Relaxed surfaces of AsAg3O4 (I-42m)

Miller indices refer to the conventional cell with roughly a = 5.0 Å, c = 9.7 Å. A slab's termination, or an adsorbate's site, needn't be the most stable one. Unless it was free, the lattice is the bulk crystal's, which may come from another functional.

A (213) slab (18 Ag, 6 As and 24 O atoms), relaxed in r2SCAN with the first 18 atoms held:
48
Lattice="6.0761 0 0 2.0471 10.9633 0 0 0 26.1899" pbc="T T F"
Ag 5.02 3.601 11.346
O 3.585 5.449 11.268
O 7.259 6.789 11.622
O 4.023 9.014 11.599
As 1.982 5.303 11.808
Ag 5.02 7.005 12.27
Ag 1.982 8.706 12.732
O 7.259 10.922 12.743
O 1.538 1.293 13.116
Ag 5.02 10.408 13.194
O 1.976 4.858 13.447
O 5.212 2.633 13.469
As 6.011 1.147 13.656
Ag 2.973 2.849 14.118
Ag 6.011 4.55 14.58
O 5.212 6.766 14.591
Ag 2.973 6.252 15.042
O 1.538 8.101 14.964
O 2.895 1.418 7.392
O 5.202 2.946 7.521
Ag 0.762 1.499 7.701
O 2.784 4.125 8.111
As 3.658 2.666 8.184
Ag 6.594 4.102 8.772
Ag 3.464 6.002 8.804
O 3.541 8.124 9.01
Ag 7.456 8.193 9.631
O 5.83 9.624 9.608
O 3.284 10.776 9.627
O 3.842 2.252 9.86
As 4.202 9.386 9.937
Ag 5.215 0.511 10.127
Ag 1.644 1.82 10.669
O 1.177 4.094 10.944
O 5.981 0.738 15.325
Ag 3.09 9.731 15.364
As 6.039 7.91 15.536
O 5.264 9.418 15.457
O 3.961 4.212 15.654
Ag 3.627 0.623 15.912
Ag 1.034 2.46 16.431
Ag 1.042 5.259 17.231
O 6.129 7.428 17.165
As 3.96 3.652 17.276
O 3.111 2.19 17.368
O 5.56 3.543 17.792
Ag 4.338 6.479 17.755
O 3.075 4.822 18.178

A (110) slab (9 Ag, 3 As and 12 O atoms), relaxed in r2SCAN with the first 10 atoms held:
24
Lattice="6.0761 0 0 -1.9818 5.7438 0 0 0 24.9804" pbc="T T F"
Ag 3.038 0 10.727
Ag -0.991 2.872 10.727
O 2.846 2.303 11.104
Ag 0 0 12.49
O 0.444 2.313 12.49
As 2.047 2.872 12.49
O 2.053 4.57 12.49
O 2.846 2.303 13.876
Ag 3.038 0 14.254
Ag -0.991 2.872 14.254
O -1.219 5.196 7.501
Ag -0.478 3.342 7.973
As 0.102 0.113 8.898
O 2.518 5.639 8.917
O 0.465 1.779 8.966
Ag 2.095 3.474 9.21
O -1.197 5.203 10.329
O -1.197 5.203 14.651
Ag 2.095 3.474 15.771
O 0.465 1.779 16.014
As 0.102 0.113 16.082
O 2.518 5.639 16.064
Ag -0.478 3.342 17.007
O -1.219 5.196 17.48

A (101) slab (18 Ag, 6 As and 24 O atoms), relaxed in r2SCAN with the first 18 atoms held:
48
Lattice="6.0761 0 0 -1.9818 9.0964 0 0 0 27.7617" pbc="T T F"
Ag 4.029 3.656 11.654
Ag 0 8.204 11.654
O 1.183 1.128 12.564
O 3.23 5.676 12.564
Ag 5.02 0.475 12.767
Ag 0.991 5.024 12.767
O 3.585 2.196 13.447
O -0.444 6.744 13.447
As 1.982 1.843 13.881
As 4.029 6.391 13.881
O 1.183 3.277 14.314
O 3.23 7.825 14.314
Ag 5.02 3.21 14.994
Ag 0.991 7.758 14.994
O 1.976 0.771 15.197
O 4.023 5.319 15.197
Ag 6.011 0.029 16.108
Ag 1.982 4.578 16.108
O 3.09 0.128 8.141
O -0.358 4.563 8.055
Ag 2.175 7.316 8.134
Ag 3.628 4.483 8.517
O 5.571 1.166 8.811
Ag -1.122 8.57 8.869
O 1.921 5.495 9.347
As 3.977 0.929 9.351
As 0.241 5.184 9.484
O 3.241 2.39 9.772
O -0.485 6.682 9.887
Ag 0.996 1.997 10.369
O 2.022 8.999 10.738
O 0.076 4.145 10.82
Ag 3.35 7.134 10.77
O 4.873 1.978 16.976
Ag -0.922 6.354 16.963
O 1.328 6.588 17.02
Ag 2.645 1.907 17.209
O 0.99 3.272 17.884
O 3.657 7.695 18.019
As 2.009 7.484 18.33
As -0.505 2.619 18.394
O 1.219 8.951 18.44
O 4.691 3.994 18.93
Ag 1.221 0.209 19.065
Ag 2.574 4.428 19.064
Ag -0.017 5.484 19.549
O 5.713 1.518 19.633
O 1.799 6.562 19.753

A (112) slab (12 Ag, 4 As and 16 O atoms), relaxed in r2SCAN with the first 12 atoms held:
32
Lattice="6.0761 0 0 0 7.0536 0 0 0 25.283" pbc="T T F"
As 1.982 0 10.641
Ag 5.02 1.763 10.641
Ag 1.982 3.527 10.641
Ag 5.02 5.29 10.641
O 1.976 0 12.339
O 5.212 2.141 12.944
O 5.212 4.913 12.944
O 1.538 3.527 12.954
Ag 6.011 0 13.513
Ag 2.973 1.763 13.513
As 6.011 3.527 13.513
Ag 2.973 5.29 13.513
O 5.44 3.527 7.07
O 3.047 2.138 7.264
O 3.047 4.915 7.264
Ag 3.338 0 7.571
As 3.885 3.527 7.76
Ag 0.817 2.1 7.956
Ag 0.817 4.954 7.956
O 4.016 3.527 9.467
O 3.575 0 10.067
O 1.17 1.379 10.078
O 1.17 5.675 10.078
O 5.999 3.527 15.217
O 3.362 1.364 15.825
O 3.362 5.69 15.825
O 5.705 0 15.851
Ag 1.165 1.688 15.911
Ag 1.165 5.366 15.911
Ag 3.611 3.527 16.001
As 4.148 0 16.58
O 4.087 0 18.193
